Relaxed structures from a DFT study of interstitial H in amorphous In-Ga-Zn oxide (In:Ga:Zn = 4:2:3)

They can include metastable forms and reference structures, such as a clean host or a free molecule. Learned potentials proposed many of the starting structures, and made any amorphous part.

A periodic cell (Ga16HIn32O96Zn24, charge +1), relaxed in HSE06:
169
Lattice="13.0016 0 0 0 13.0016 0 0 0 13.0016" pbc="T T T"
O 7.929 8.729 0.209
In 7.498 10.78 0.267
Zn 11.666 6.044 0.537
O 9.723 6.365 0.477
O 1.494 12.498 0.519
O 3.321 2.5 0.594
O 12.305 1.721 0.698
Zn 9.52 4.301 0.763
O 2.939 5.665 0.819
O 4.763 7.886 0.841
O 11.146 11.92 0.822
Ga 2.287 3.956 0.893
O 5.643 4.993 1.161
Ga 4.264 9.653 1.29
Zn 12.72 12.904 1.322
O 6.11 0.937 1.397
O 10.612 9.363 1.44
Zn 1.618 7.078 1.495
O 12.747 7.188 1.584
O 5.768 10.672 1.608
Ga 12.631 3.14 1.839
O 11.306 4.465 1.772
In 8.085 1.068 1.862
Ga 4.379 6.33 1.858
In 8.896 7.781 1.909
O 8.22 11.779 1.945
O 8.442 3.333 2.139
O 2.884 10.202 2.306
Zn 2.119 11.96 2.281
Zn 5.183 12.511 2.267
O 1.251 3.842 2.398
Zn 10.021 11.151 2.358
Ga 11.919 8.511 2.481
In 6.735 4.511 2.919
O 7.607 6.508 2.933
O 2.891 7.41 2.899
O 3.461 0.085 3.045
O 0.37 12.402 3.208
O 9.539 0.902 3.264
O 10.588 7.512 3.33
O 8.607 9.302 3.427
O 0.105 9.534 3.392
Zn 11.29 5.702 3.48
O 12.236 2.528 3.588
In 10.1 2.874 3.646
O 5.006 5.984 3.557
Zn 3.861 1.904 3.725
Zn 2.097 9.108 3.717
O 5.485 2.946 3.759
In 7.17 10.742 3.76
O 5.738 12.163 4.099
Ga 12.545 11.074 4.24
O 10.722 11.192 4.172
Zn 0.563 0.967 4.401
O 9.903 4.759 4.421
In 0.903 3.961 4.537
O 12.887 5.734 4.491
In 6.497 7.223 4.544
O 2.088 2.253 4.638
In 3.312 6.601 4.771
O 6.147 9.248 4.79
In 9.664 8.51 5.02
In 3.748 12.162 5.022
O 7.062 4.546 5.083
In 9.922 12.922 5.139
O 3.073 10.194 5.312
O 1.772 7.987 5.447
O 8.063 11.907 5.425
Ga 5.957 3.065 5.545
O 4.514 1.115 5.553
O 9.977 2.055 5.612
O 2.474 4.958 5.556
Ga 8.683 5.162 5.696
Zn 6.403 0.059 5.766
O 12.136 0.339 5.75
O 8.313 7.035 5.851
O 1.883 12.964 5.877
O 4.875 7.263 5.995
O 12.944 10.726 6.04
In 0.075 6.919 6.138
O 11.338 8.033 6.096
O 12.865 3.262 6.338
In 4.837 9.472 6.413
Ga 11.631 1.961 6.476
In 2.811 1.718 6.61
O 6.99 1.819 6.582
Ga 1.824 9.498 6.683
O 5.115 11.621 6.787
O 4.911 3.472 7.026
O 9.318 9.479 6.99
Ga 0.632 12.225 6.997
Zn 3.271 4.508 7.195
O 9.086 4.315 7.259
Zn 8.499 11.313 7.259
O 9.535 0.017 7.39
In 11.654 9.602 7.403
In 8.899 2.174 7.463
O 0.45 8.531 7.692
O 0.619 5.833 7.881
Zn 5.286 6.902 7.864
In 8.049 8.043 7.854
O 3.204 8.835 7.92
O 1.814 11.003 7.857
O 6.1 8.824 7.996
O 2.137 3.082 8.124
O 10.979 2.199 8.213
In 0.189 3.845 8.256
O 7.027 6.303 8.339
O 12.988 0.132 8.433
O 3.66 0.85 8.367
Ga 4.733 12.367 8.421
O 3.776 5.902 8.482
In 5.704 2.289 8.563
In 1.96 7.199 8.719
O 11.066 10.88 8.929
In 10.938 0.17 8.985
In 8.298 4.955 9.043
O 6.148 0.359 9.126
O 7.895 10.95 9.067
O 7.729 2.954 9.312
Ga 2.547 10.204 9.379
O 4.406 10.959 9.602
Zn 2.858 1.974 9.752
In 6.246 9.705 9.9
O 4.383 3.195 9.992
O 9.73 5.992 10.019
O 8.211 8.495 10.011
Ga 3.873 4.922 10.07
In 9.59 10.069 10.116
Zn 7.554 12.542 10.132
O 12.601 3.834 10.235
O 1.805 8.614 10.235
Zn 0.744 12.757 10.163
O 9.188 0.573 10.35
O 2.294 5.85 10.549
O 1.927 11.401 10.663
Zn 11.042 4.897 10.802
O 11.871 0.463 10.984
O 1.525 1.432 10.992
O 5.028 8.572 11.209
In 8.48 2.415 11.281
Zn 0.793 5.089 11.363
O 10.763 8.743 11.438
O 4.74 5.654 11.483
O 6.572 11.282 11.473
Zn 4.624 11.822 11.459
In 9.148 7.284 11.611
In 0.138 8.259 11.592
In 12.754 2.271 11.713
O 12.325 6.313 11.695
O 4.243 0.592 11.839
O 10.009 3.657 11.945
O 7.328 6.287 11.93
In 3.423 7.275 11.886
H 4.155 9.668 11.956
O 9.494 11.033 12.004
O 6.668 3.224 12.097
In 10.267 0.005 12.248
Ga 6.193 4.983 12.416
Zn 6.313 7.852 12.529
O 12.847 10.077 12.463
Zn 1.649 10.811 12.478
O 3.747 10.355 12.575
Zn 2.496 0.896 12.652
O 0.776 3.837 12.79
O 1.841 8.076 12.842
Ga 11.05 10.15 12.821
O 8.753 1.16 12.935
In 5.215 2.019 12.924

A periodic cell (Ga16HIn32O96Zn24, charge +1), relaxed in r2SCAN:
169
Lattice="13.0016 0 0 0 13.0016 0 0 0 13.0016" pbc="T T T"
O 7.963 8.665 0.185
In 7.536 10.748 0.236
O 9.631 6.289 0.532
O 1.421 12.498 0.483
O 12.252 1.714 0.648
O 3.353 2.329 0.667
Zn 11.539 5.786 0.689
Zn 9.354 4.235 0.76
O 4.752 7.879 0.759
O 11.118 11.955 0.875
Ga 2.31 3.778 0.952
O 5.72 5.087 1.089
O 2.942 5.463 1.096
Ga 4.212 9.67 1.203
O 12.701 7.278 1.33
Zn 12.699 12.927 1.347
O 5.712 10.706 1.428
O 6.083 0.964 1.53
Zn 1.586 6.815 1.479
O 10.616 9.375 1.462
Ga 4.415 6.314 1.791
In 8.069 1.011 1.923
Ga 12.56 3.021 1.904
O 11.185 4.319 1.894
In 8.902 7.777 1.924
O 8.212 11.735 1.958
O 8.402 3.286 2.19
Zn 2.112 11.997 2.237
Zn 5.137 12.451 2.214
O 2.919 10.272 2.311
O 1.156 3.763 2.382
Zn 10.003 11.127 2.438
Ga 11.931 8.503 2.472
O 2.805 7.481 2.816
In 6.737 4.542 2.889
O 3.45 0.117 3.003
O 7.642 6.503 2.966
O 0.374 12.424 3.209
O 9.587 0.843 3.273
O 10.63 7.49 3.322
O 8.675 9.342 3.406
O 0.124 9.53 3.355
O 4.996 6.042 3.515
Zn 3.917 1.924 3.614
Zn 11.197 5.657 3.554
O 12.229 2.449 3.664
In 10.07 2.847 3.675
O 5.491 3.02 3.726
Zn 2.114 9.159 3.666
In 7.202 10.753 3.774
O 5.742 12.151 4.05
O 12.945 5.792 4.246
Ga 12.586 11.069 4.233
O 10.754 11.151 4.241
Zn 0.616 1.003 4.408
In 0.894 3.977 4.549
O 9.876 4.725 4.504
O 2.17 2.344 4.585
In 6.522 7.172 4.601
In 3.315 6.676 4.698
O 6.186 9.229 4.743
In 9.735 8.596 5.018
In 3.759 12.209 4.988
O 7.016 4.652 5.108
O 3.106 10.239 5.232
In 9.98 12.927 5.204
O 1.774 8.074 5.424
O 8.074 11.914 5.422
O 4.59 1.151 5.464
Ga 5.967 3.094 5.516
O 10.002 2.063 5.642
O 2.377 5.121 5.598
Zn 6.422 0.086 5.732
O 1.914 0.08 5.81
O 12.189 0.391 5.808
Ga 8.66 5.175 5.774
O 8.408 7.076 5.846
In 0.107 6.933 5.945
O 4.871 7.276 5.991
O 11.471 8.158 6.02
O 0.055 10.763 6.027
O 12.875 3.375 6.401
In 4.878 9.52 6.355
In 2.923 1.825 6.549
Ga 11.666 2.042 6.537
O 7.002 1.856 6.55
Ga 1.844 9.623 6.621
O 5.166 11.678 6.77
O 4.867 3.48 6.967
O 9.418 9.521 7.004
Ga 0.666 12.349 6.951
Zn 3.341 4.638 7.147
O 9.046 4.33 7.327
Zn 8.501 11.315 7.255
In 11.733 9.655 7.434
O 9.555 12.975 7.396
In 8.886 2.18 7.493
O 0.451 5.999 7.741
O 1.998 11.196 7.731
In 8.149 8.028 7.833
O 0.576 8.724 7.824
O 3.276 8.932 7.813
Zn 5.316 7.03 7.9
O 6.211 8.891 7.909
O 2.213 3.161 8.055
O 10.906 2.18 8.235
O 3.765 0.943 8.336
In 0.338 4.04 8.35
O 7.041 6.317 8.256
O 0.02 0.184 8.43
Ga 4.83 12.442 8.417
O 3.81 6.024 8.47
In 5.681 2.351 8.577
In 1.941 7.201 8.583
In 10.96 0.187 9.006
O 11.167 10.906 9.001
O 6.241 0.417 9.121
In 8.238 4.985 9.135
O 7.985 10.988 9.086
Ga 2.753 10.337 9.184
O 7.671 2.969 9.326
O 4.492 11.016 9.582
Zn 2.828 2.063 9.668
In 6.376 9.747 9.83
O 4.356 3.276 9.997
O 1.896 5.451 10.003
O 9.783 5.957 10.017
O 8.344 8.468 9.975
Ga 3.689 4.977 10.053
In 9.671 10.065 10.134
Zn 0.76 12.703 10.125
O 12.486 3.679 10.175
O 2.323 8.632 10.178
Zn 7.572 12.558 10.185
O 9.207 0.596 10.369
O 1.783 11.2 10.541
H 1.554 8.998 10.638
Zn 11.013 4.725 10.777
O 1.626 1.339 10.937
O 11.929 0.419 11.008
O 5.364 8.431 11.01
In 8.367 2.394 11.287
O 4.433 5.743 11.536
O 6.601 11.265 11.46
Zn 0.991 5.366 11.643
In 9.147 7.185 11.611
O 10.748 8.704 11.586
Zn 4.581 11.451 11.616
In 12.878 2.268 11.656
O 7.282 6.127 11.714
In 3.575 7.824 11.832
O 12.131 6.008 11.862
O 4.287 0.271 12.008
O 9.858 3.644 11.982
O 9.537 11.066 12.007
O 6.525 3.196 12.054
In 12.694 7.981 12.2
In 10.283 0.1 12.271
Ga 5.99 4.969 12.279
O 1.662 7.244 12.439
Zn 1.628 10.848 12.443
Zn 6.408 7.757 12.473
O 3.462 10.034 12.519
Zn 2.532 0.809 12.619
O 12.895 9.974 12.623
O 0.944 3.786 12.697
O 8.633 1.099 12.946
In 5.234 1.848 12.91
Ga 11.061 10.259 12.888

A periodic cell (Ga16HIn32O96Zn24, charge +1), relaxed in HSE06:
169
Lattice="13.0016 0 0 0 13.0016 0 0 0 13.0016" pbc="T T T"
O 7.952 8.691 0.228
In 7.515 10.749 0.251
O 9.636 6.316 0.531
O 1.438 12.497 0.482
O 12.289 1.736 0.638
O 3.352 2.347 0.644
Zn 11.539 5.815 0.677
Zn 9.36 4.254 0.768
O 4.726 7.885 0.77
O 11.123 11.976 0.844
Ga 2.301 3.783 0.95
O 5.702 5.073 1.103
O 2.93 5.468 1.093
Ga 4.192 9.681 1.198
O 12.701 7.305 1.324
Zn 12.711 12.939 1.323
O 5.68 10.729 1.387
O 6.101 0.972 1.525
Zn 1.595 6.845 1.465
O 10.615 9.406 1.477
Ga 4.404 6.311 1.79
In 8.078 1.03 1.902
Ga 12.559 3.033 1.907
O 11.204 4.343 1.876
In 8.898 7.784 1.933
O 8.2 11.726 1.963
O 8.398 3.3 2.192
Zn 2.118 12.005 2.243
Zn 5.167 12.459 2.234
O 2.899 10.264 2.306
O 1.167 3.74 2.392
Zn 10.018 11.183 2.411
Ga 11.921 8.518 2.471
O 2.794 7.472 2.833
In 6.721 4.541 2.897
O 3.466 0.103 3.022
O 7.637 6.505 2.964
O 0.374 12.427 3.201
O 9.551 0.86 3.28
O 10.636 7.485 3.316
O 8.669 9.309 3.448
O 0.108 9.531 3.372
O 5.001 6.069 3.509
Zn 3.897 1.918 3.648
Zn 11.211 5.649 3.553
O 12.204 2.463 3.653
In 10.061 2.846 3.679
O 5.47 3.024 3.739
Zn 2.108 9.153 3.67
In 7.243 10.758 3.819
O 5.756 12.13 4.066
Ga 12.58 11.081 4.23
O 10.758 11.209 4.21
O 12.939 5.772 4.296
Zn 0.599 0.997 4.413
O 9.876 4.72 4.491
O 2.14 2.322 4.613
In 0.903 3.974 4.565
In 6.521 7.207 4.571
In 3.322 6.671 4.699
O 6.19 9.245 4.759
In 9.726 8.536 5.032
In 3.767 12.196 4.993
O 7.019 4.626 5.09
O 3.113 10.233 5.243
In 9.978 12.935 5.199
O 1.782 8.061 5.431
O 8.09 11.915 5.436
O 4.573 1.138 5.481
Ga 5.971 3.084 5.518
O 10.005 2.051 5.637
O 2.438 5.078 5.558
Zn 6.422 0.076 5.739
Ga 8.65 5.165 5.746
O 1.918 0.051 5.823
O 12.193 0.401 5.808
O 8.385 7.057 5.85
In 0.107 6.949 5.957
O 4.883 7.284 5.971
O 11.458 8.14 6.04
O 0.024 10.762 6.026
O 12.866 3.373 6.413
In 4.881 9.516 6.365
O 7.015 1.842 6.53
Ga 11.661 2.041 6.542
In 2.905 1.785 6.561
Ga 1.853 9.607 6.625
O 5.159 11.67 6.778
Ga 0.654 12.331 6.948
O 4.902 3.471 6.985
O 9.406 9.485 6.998
Zn 3.353 4.608 7.141
O 9.042 4.308 7.29
Zn 8.54 11.294 7.265
In 11.74 9.642 7.435
O 9.569 12.967 7.391
In 8.881 2.164 7.474
O 0.516 5.983 7.713
O 1.971 11.169 7.734
In 8.133 8.033 7.841
O 0.571 8.697 7.806
O 3.275 8.929 7.812
Zn 5.335 6.995 7.865
O 6.202 8.881 7.923
O 2.208 3.144 8.039
O 10.881 2.167 8.227
O 3.758 0.933 8.343
In 0.351 4.043 8.34
O 7.062 6.32 8.285
O 12.995 0.15 8.425
Ga 4.831 12.443 8.418
O 3.818 6.013 8.452
In 5.682 2.355 8.591
In 1.964 7.201 8.578
In 10.95 0.189 9.003
O 11.137 10.874 8.985
O 6.238 0.425 9.108
In 8.273 4.965 9.085
O 7.982 10.968 9.092
Ga 2.75 10.34 9.187
O 7.675 2.976 9.323
O 4.488 11.02 9.582
Zn 2.832 2.069 9.666
In 6.374 9.74 9.838
O 4.353 3.288 9.982
Ga 3.705 4.993 10.049
O 1.92 5.475 10.006
O 9.767 5.937 10.024
O 8.35 8.463 9.977
In 9.666 10.05 10.144
Zn 0.747 12.707 10.124
O 12.492 3.677 10.153
O 2.332 8.631 10.169
Zn 7.568 12.549 10.17
O 9.192 0.604 10.369
O 1.764 11.192 10.532
H 1.568 8.991 10.631
Zn 11.022 4.726 10.786
O 1.621 1.341 10.931
O 11.912 0.449 10.998
O 5.37 8.462 11.048
In 8.366 2.406 11.289
O 4.45 5.758 11.528
O 6.613 11.258 11.463
In 12.891 2.284 11.648
Zn 1.008 5.39 11.643
In 9.136 7.172 11.605
O 10.731 8.691 11.598
Zn 4.595 11.454 11.626
O 7.278 6.153 11.793
In 3.58 7.838 11.832
O 12.145 6.025 11.85
O 4.306 0.279 12.019
O 9.838 3.661 11.979
O 9.547 11.066 11.994
O 6.514 3.194 12.053
In 10.274 0.092 12.243
In 12.686 7.99 12.2
Ga 5.99 4.972 12.294
O 1.662 7.279 12.431
Zn 1.615 10.848 12.434
Zn 6.402 7.773 12.516
O 3.449 10.036 12.515
Zn 2.543 0.811 12.607
O 12.874 9.974 12.597
O 0.952 3.803 12.684
O 8.659 1.114 12.941
In 5.232 1.855 12.927
Ga 11.049 10.257 12.887

A periodic cell (Ga16HIn32O96Zn24, charge -1), relaxed in r2SCAN:
169
Lattice="13.0016 0 0 0 13.0016 0 0 0 13.0016" pbc="T T T"
O 7.944 8.66 0.164
In 7.542 10.742 0.214
Zn 11.634 5.987 0.548
O 9.687 6.328 0.477
O 1.421 12.527 0.532
O 3.367 2.365 0.585
O 12.249 1.732 0.705
O 4.76 7.9 0.745
Zn 9.477 4.283 0.768
O 11.15 11.913 0.834
Ga 2.326 3.777 1.002
O 5.732 5.082 1.102
O 2.955 5.445 1.206
Ga 4.222 9.677 1.228
O 12.774 7.244 1.444
O 5.721 10.73 1.449
Zn 12.676 12.941 1.372
O 6.098 0.98 1.489
Zn 1.62 6.849 1.528
O 10.616 9.371 1.451
O 11.293 4.457 1.805
Ga 4.442 6.344 1.792
In 8.088 1.036 1.894
Ga 12.591 3.098 1.898
In 8.917 7.776 1.893
O 8.22 11.76 1.923
O 8.448 3.323 2.168
Zn 5.122 12.502 2.213
Zn 2.09 12.004 2.28
Ga 11.96 8.509 2.443
O 2.958 10.305 2.369
Zn 10.011 11.129 2.384
O 1.238 3.658 2.467
O 2.891 7.523 2.825
In 6.746 4.544 2.895
O 7.661 6.509 2.95
O 3.433 0.149 3.023
O 0.342 12.411 3.237
O 9.574 0.877 3.275
O 10.625 7.512 3.294
O 8.607 9.34 3.352
O 0.129 9.545 3.365
Zn 11.285 5.7 3.49
O 5.049 6.061 3.516
Zn 3.876 1.939 3.721
O 12.201 2.509 3.657
In 10.076 2.881 3.685
Zn 2.12 9.159 3.691
In 7.169 10.778 3.744
O 5.473 3.013 3.769
O 5.703 12.178 4.054
O 10.718 11.161 4.2
Ga 12.55 11.047 4.278
Zn 0.556 0.98 4.431
O 12.97 5.773 4.354
O 9.943 4.778 4.476
In 0.913 3.964 4.612
In 6.542 7.232 4.576
O 2.097 2.256 4.66
In 3.343 6.655 4.7
O 6.122 9.268 4.722
In 9.713 8.632 4.958
In 3.736 12.193 5
O 7.086 4.609 5.073
In 9.958 12.941 5.188
O 3.079 10.233 5.307
O 1.813 8.039 5.401
O 8.038 11.961 5.374
O 4.525 1.145 5.543
Ga 5.991 3.125 5.549
O 2.569 4.971 5.508
O 10.013 2.094 5.642
Zn 6.387 0.089 5.744
Ga 8.707 5.209 5.736
O 12.143 0.382 5.805
O 8.397 7.089 5.82
O 1.878 12.975 5.869
In 0.093 6.995 6.013
O 4.893 7.274 6.005
O 11.416 8.153 5.968
O 12.969 10.724 6.07
In 4.855 9.501 6.397
O 6.995 1.836 6.546
O 12.934 3.313 6.473
In 2.815 1.729 6.62
Ga 11.666 2.037 6.566
Ga 1.819 9.567 6.666
O 9.285 9.59 6.841
O 5.136 11.662 6.793
O 4.99 3.549 7.048
Ga 0.602 12.265 7.005
Zn 3.385 4.615 7.167
Zn 8.467 11.354 7.227
O 9.05 4.341 7.295
O 9.506 0.019 7.37
In 8.877 2.188 7.475
In 11.626 9.502 7.562
O 0.649 5.905 7.684
O 0.531 8.569 7.701
In 8.197 8.08 7.839
Zn 5.344 7.007 7.917
O 3.236 8.886 7.899
O 6.213 8.885 7.914
O 1.842 11.074 7.857
O 2.283 3.142 8.094
O 10.879 2.19 8.247
O 7.094 6.359 8.257
O 0.054 0.292 8.408
O 3.72 0.89 8.39
In 0.414 4.012 8.419
O 3.847 5.99 8.516
Ga 4.767 12.378 8.459
In 5.696 2.307 8.59
In 1.969 7.189 8.673
H 10.695 8.48 8.845
In 10.953 0.205 8.995
O 11.177 11.073 8.975
O 6.206 0.362 9.128
In 8.25 4.98 9.107
O 8.008 10.965 9.068
O 7.695 2.961 9.328
Ga 2.584 10.228 9.342
O 4.422 10.94 9.598
Zn 2.865 2.048 9.737
In 6.375 9.746 9.835
O 9.766 5.949 10.032
O 8.274 8.497 10.032
O 4.409 3.229 10.053
Ga 3.732 4.94 10.093
O 1.92 5.336 10.059
In 9.767 9.993 10.052
Zn 0.757 12.797 10.118
O 12.469 3.663 10.188
Zn 7.592 12.53 10.157
O 1.94 8.588 10.284
O 9.197 0.597 10.365
O 1.876 11.395 10.627
Zn 11.075 4.81 10.778
O 11.928 0.459 11.017
O 1.597 1.429 10.988
O 5.312 8.414 10.973
In 8.447 2.42 11.295
O 10.853 8.704 11.54
O 6.577 11.269 11.454
O 4.452 5.722 11.571
In 9.155 7.231 11.59
Zn 4.539 11.468 11.579
In 12.821 2.308 11.72
Zn 1.074 5.38 11.746
O 7.294 6.141 11.734
O 12.253 6.172 11.708
In 0.033 8.146 11.652
In 3.493 7.919 11.764
O 4.274 0.292 11.981
O 9.965 3.649 11.988
O 9.553 11.002 11.97
O 6.593 3.203 12.07
In 10.28 0.017 12.234
Ga 6.017 4.97 12.293
Zn 6.371 7.754 12.44
O 1.728 7.186 12.535
O 3.458 10.059 12.549
Zn 1.619 10.884 12.463
Zn 2.519 0.814 12.627
O 12.949 9.944 12.635
O 0.858 3.833 12.832
Ga 11.104 10.163 12.849
O 8.692 1.105 12.936
In 5.248 1.863 12.856

A periodic cell (Ga16HIn32O96Zn24, charge -1), relaxed in HSE06:
169
Lattice="13.0016 0 0 0 13.0016 0 0 0 13.0016" pbc="T T T"
O 7.94 8.691 0.225
In 7.517 10.749 0.231
O 9.661 6.332 0.512
O 1.434 12.513 0.515
O 3.357 2.355 0.62
Zn 11.588 5.918 0.616
O 12.286 1.752 0.685
Zn 9.419 4.29 0.784
O 4.722 7.9 0.756
O 11.127 11.975 0.82
Ga 2.305 3.77 0.994
O 5.694 5.066 1.108
O 2.929 5.443 1.165
Ga 4.201 9.686 1.201
O 12.743 7.369 1.283
Zn 12.698 12.948 1.338
O 5.688 10.742 1.403
O 6.106 0.986 1.515
Zn 1.612 6.864 1.475
O 10.598 9.437 1.491
O 11.27 4.433 1.843
Ga 4.404 6.337 1.783
In 8.088 1.04 1.887
Ga 12.573 3.078 1.921
In 8.908 7.786 1.917
O 8.203 11.738 1.944
O 8.419 3.318 2.186
Zn 5.152 12.484 2.231
O 2.922 10.278 2.329
Zn 2.096 12 2.271
Ga 11.936 8.543 2.435
Zn 10.033 11.228 2.385
O 1.209 3.68 2.459
O 2.841 7.484 2.821
In 6.71 4.546 2.9
O 3.45 0.117 3.034
O 7.656 6.497 2.953
O 0.348 12.412 3.228
O 9.541 0.878 3.286
O 10.651 7.499 3.278
O 8.6 9.277 3.434
O 0.11 9.541 3.375
Zn 11.267 5.68 3.549
O 5.041 6.092 3.496
Zn 3.854 1.927 3.708
O 12.175 2.502 3.661
In 10.053 2.868 3.694
Zn 2.117 9.153 3.676
O 5.434 3.027 3.76
In 7.224 10.776 3.799
O 5.739 12.16 4.064
O 10.735 11.217 4.191
Ga 12.558 11.058 4.282
Zn 0.548 0.972 4.44
O 12.969 5.774 4.361
O 9.915 4.755 4.484
In 6.546 7.264 4.542
In 0.917 3.972 4.621
O 2.078 2.26 4.662
In 3.353 6.659 4.697
O 6.118 9.281 4.717
In 9.725 8.563 4.998
In 3.757 12.192 4.999
O 7.071 4.566 5.058
In 9.973 12.952 5.203
O 3.093 10.246 5.269
O 1.828 8.041 5.38
O 8.074 11.943 5.4
O 4.525 1.146 5.525
Ga 5.972 3.088 5.533
O 2.574 4.98 5.49
O 10.01 2.087 5.644
Ga 8.667 5.185 5.727
Zn 6.408 0.069 5.752
O 12.146 0.408 5.809
O 8.378 7.06 5.826
O 1.893 12.977 5.872
In 0.127 7.008 6.006
O 4.926 7.265 5.968
O 11.437 8.139 5.995
O 12.972 10.736 6.07
In 4.87 9.505 6.387
O 7.004 1.823 6.528
O 12.903 3.359 6.479
In 2.829 1.719 6.607
Ga 11.665 2.055 6.571
Ga 1.863 9.573 6.645
O 5.146 11.667 6.783
O 9.3 9.533 6.871
O 4.985 3.519 7.035
Ga 0.63 12.252 7.008
Zn 3.388 4.602 7.152
Zn 8.527 11.32 7.248
O 9.034 4.315 7.276
O 9.515 0.014 7.371
In 8.871 2.167 7.468
In 11.668 9.479 7.598
O 0.687 5.936 7.672
O 0.577 8.588 7.688
O 3.294 8.891 7.79
O 1.886 11.07 7.841
Zn 5.351 7 7.875
In 8.177 8.068 7.852
O 6.221 8.885 7.921
O 2.266 3.128 8.057
O 10.859 2.176 8.24
O 7.096 6.355 8.288
O 0.042 0.259 8.401
O 3.738 0.894 8.375
In 0.435 4.055 8.412
Ga 4.791 12.389 8.445
O 3.853 5.99 8.488
In 5.693 2.313 8.589
In 2.005 7.22 8.657
H 10.793 8.479 8.913
In 10.956 0.203 8.987
O 11.15 11.069 8.967
O 6.222 0.377 9.106
In 8.268 4.962 9.071
O 8.026 10.946 9.084
O 7.683 2.969 9.327
Ga 2.647 10.24 9.326
O 4.463 10.955 9.585
Zn 2.866 2.058 9.706
In 6.403 9.74 9.844
O 4.402 3.247 10.015
O 1.925 5.324 10.018
O 8.307 8.481 10.027
Ga 3.738 4.956 10.068
O 9.738 5.911 10.06
In 9.787 9.969 10.067
Zn 7.598 12.524 10.145
Zn 0.758 12.794 10.11
O 12.47 3.662 10.163
O 2.187 8.604 10.202
O 9.186 0.624 10.362
O 1.894 11.401 10.596
Zn 11.047 4.761 10.799
O 11.919 0.489 11.008
O 1.613 1.422 10.973
O 5.372 8.47 11.043
In 8.403 2.42 11.299
O 4.459 5.743 11.536
O 6.603 11.278 11.46
In 9.127 7.201 11.604
O 10.781 8.672 11.641
Zn 4.564 11.474 11.58
In 12.859 2.313 11.696
Zn 1.071 5.384 11.694
In 3.516 7.953 11.727
O 12.212 6.086 11.784
O 7.282 6.159 11.828
O 9.566 11.03 11.945
O 4.305 0.299 12.008
O 9.895 3.649 12.005
In 12.858 8.058 12.014
O 6.55 3.2 12.073
In 10.268 0.048 12.202
Ga 5.992 4.975 12.3
Zn 1.604 10.874 12.413
O 1.724 7.208 12.475
Zn 6.369 7.768 12.521
O 3.45 10.069 12.531
Zn 2.536 0.804 12.611
O 12.888 9.999 12.605
O 0.896 3.829 12.781
O 8.676 1.099 12.933
In 5.237 1.867 12.909
Ga 11.05 10.216 12.871
